Relaxed crystal structures

Ca3Sb (P-3m1), relaxed in r2SCAN:
{"group": "P-3m1", "cell": {"a": 5.064, "c": 6.677}, "sites": [["Ca", "1a", 0, 0, 0], ["Ca", "2d", "1/3", "2/3", 0.3124], ["Sb", "1b", 0, 0, 0.5]]}

Ca3Sb (P42/n), relaxed in r2SCAN:
{"group": "P4_2/n", "origin": 2, "cell": {"a": 12.813, "c": 6.659}, "sites": [["Ca", "8g", 0.1643, 0.6308, 0.719], ["Ca", "8g", 0.1081, 0.2981, 0.5222], ["Ca", "8g", 0.091, 0.5352, 0.2338], ["Sb", "8g", 0.057, 0.3091, 0.0204]]}

Ca3Sb (Pnma), relaxed in r2SCAN:
{"group": "Pnma", "cell": {"a": 8.183, "b": 10.054, "c": 6.837}, "sites": [["Ca", "8d", 0.178, 0.0541, 0.3404], ["Ca", "4c", 0.0289, 0.25, 0.8778], ["Sb", "4c", 0.884, 0.25, 0.4345]]}

Ca3Sb (I4/mmm), relaxed in r2SCAN:
{"group": "I4/mmm", "cell": {"a": 4.698, "c": 25.519}, "sites": [["Ca", "4c", 0, 0.5, 0], ["Ca", "4e", 0, 0, 0.3821], ["Ca", "4e", 0, 0, 0.2119], ["Sb", "4e", 0, 0, 0.0889]]}

Ca3Sb (Cmcm), relaxed in r2SCAN:
{"group": "Cmcm", "cell": {"a": 4.85, "b": 23, "c": 4.833}, "sites": [["Ca", "4c", 0, 0.0711, 0.25], ["Ca", "4c", 0, 0.433, 0.25], ["Ca", "4c", 0, 0.6967, 0.25], ["Sb", "4c", 0, 0.8339, 0.25]]}

Ca3Sb (P4/nmm), relaxed in r2SCAN:
{"group": "P4/nmm", "origin": 2, "cell": {"a": 4.704, "c": 125.657}, "sites": [["Ca", "4f", 0.75, 0.25, 0.0334], ["Ca", "4f", 0.75, 0.25, 0.1003], ["Ca", "4f", 0.75, 0.25, 0.1672], ["Ca", "4f", 0.75, 0.25, 0.2341], ["Ca", "4f", 0.75, 0.25, 0.301], ["Ca", "2c", 0.75, 0.75, 0.0099], ["Ca", "2c", 0.75, 0.75, 0.057], ["Ca", "2c", 0.25, 0.25, 0.0768], ["Ca", "2c", 0.25, 0.25, 0.1238], ["Ca", "2c", 0.75, 0.75, 0.1437], ["Ca", "2c", 0.75, 0.75, 0.1907], ["Ca", "2c", 0.25, 0.25, 0.2106], ["Ca", "2c", 0.25, 0.25, 0.2576], ["Ca", "2c", 0.75, 0.75, 0.2775], ["Ca", "2c", 0.75, 0.75, 0.325], ["Ca", "2c", 0.25, 0.25, 0.3441], ["Ca", "2c", 0.75, 0.75, 0.3603], ["Ca", "2c", 0.25, 0.25, 0.3769], ["Ca", "2c", 0.75, 0.75, 0.3934], ["Ca", "2c", 0.25, 0.25, 0.4099], ["Ca", "2c", 0.75, 0.75, 0.4263], ["Ca", "2c", 0.25, 0.25, 0.4427], ["Ca", "2c", 0.75, 0.75, 0.4591], ["Ca", "2c", 0.25, 0.25, 0.4755], ["Ca", "2c", 0.75, 0.75, 0.4918], ["Sb", "2c", 0.25, 0.25, 0.0153], ["Sb", "2c", 0.25, 0.25, 0.0516], ["Sb", "2c", 0.75, 0.75, 0.0822], ["Sb", "2c", 0.75, 0.75, 0.1185], ["Sb", "2c", 0.25, 0.25, 0.1491], ["Sb", "2c", 0.25, 0.25, 0.1853], ["Sb", "2c", 0.75, 0.75, 0.216], ["Sb", "2c", 0.75, 0.75, 0.2522], ["Sb", "2c", 0.25, 0.25, 0.2829], ["Sb", "2c", 0.25, 0.25, 0.319]]}

Ca3Sb (Cmcm), relaxed in r2SCAN:
{"group": "Cmcm", "cell": {"a": 124.28, "b": 6.719, "c": 6.657}, "sites": [["Ca", "4a", 0, 0, 0], ["Ca", "4b", 0, 0.5, 0], ["Ca", "8e", 0.0674, 0, 0], ["Ca", "8e", 0.4326, 0, 0], ["Ca", "8e", 0.1348, 0, 0], ["Ca", "8e", 0.3649, 0, 0], ["Ca", "8g", 0.0236, 0.75, 0.25], ["Ca", "8g", 0.0437, 0.25, 0.25], ["Ca", "8g", 0.0911, 0.2498, 0.25], ["Ca", "8g", 0.1112, 0.7489, 0.25], ["Ca", "8g", 0.1591, 0.7678, 0.25], ["Ca", "8g", 0.1782, 0.298, 0.25], ["Ca", "8g", 0.1941, 0.8149, 0.25], ["Ca", "8g", 0.2102, 0.3236, 0.25], ["Ca", "8g", 0.2261, 0.8267, 0.25], ["Ca", "8g", 0.242, 0.3283, 0.25], ["Sb", "8g", 0.0183, 0.25, 0.25], ["Sb", "8g", 0.0492, 0.75, 0.25], ["Sb", "8g", 0.0857, 0.75, 0.25], ["Sb", "8g", 0.1167, 0.2505, 0.25], ["Sb", "8g", 0.1531, 0.2527, 0.25]]}

Ca3Sb (I-4), relaxed in r2SCAN:
{"group": "I-4", "cell": {"a": 12.982, "c": 6.507}, "sites": [["Ca", "8g", 0.0863, 0.1076, 0.2535], ["Ca", "8g", 0.3557, 0.0273, 0.9838], ["Ca", "8g", 0.1778, 0.2177, 0.7347], ["Sb", "8g", 0.3021, 0.0377, 0.4832]]}

Ca3Sb (Pm-3m), relaxed in r2SCAN:
{"group": "Pm-3m", "cell": {"a": 4.995}, "sites": [["Ca", "3c", 0, 0.5, 0.5], ["Sb", "1a", 0, 0, 0]]}

Ca3Sb (C2/m), relaxed in r2SCAN:
{"group": "C2/m", "cell": {"a": 17.516, "b": 4.692, "c": 40.41, "beta": 92.11}, "sites": [["Ca", "4i", 0.0273, 0, 0.1349], ["Ca", "4i", 0.0367, 0, 0.7518], ["Ca", "4i", 0.0798, 0, 0.4646], ["Ca", "4i", 0.0811, 0, 0.0287], ["Ca", "4i", 0.0947, 0, 0.3246], ["Ca", "4i", 0.0981, 0, 0.6378], ["Ca", "4i", 0.1596, 0, 0.2109], ["Ca", "4i", 0.2253, 0, 0.0969], ["Ca", "4i", 0.2419, 0, 0.3915], ["Ca", "4i", 0.2455, 0, 0.9663], ["Ca", "4i", 0.2561, 0, 0.535], ["Ca", "4i", 0.2931, 0, 0.2868], ["Ca", "4i", 0.3072, 0, 0.8455], ["Ca", "4i", 0.3562, 0, 0.1738], ["Ca", "4i", 0.3735, 0, 0.7327], ["Ca", "4i", 0.4106, 0, 0.4559], ["Ca", "4i", 0.4185, 0, 0.0611], ["Ca", "4i", 0.4327, 0, 0.61], ["Sb", "4i", 0.1497, 0, 0.8889], ["Sb", "4i", 0.2128, 0, 0.774], ["Sb", "4i", 0.2772, 0, 0.663], ["Sb", "4i", 0.4021, 0, 0.9158], ["Sb", "4i", 0.4677, 0, 0.8042], ["Sb", "4i", 0.4698, 0, 0.3115]]}
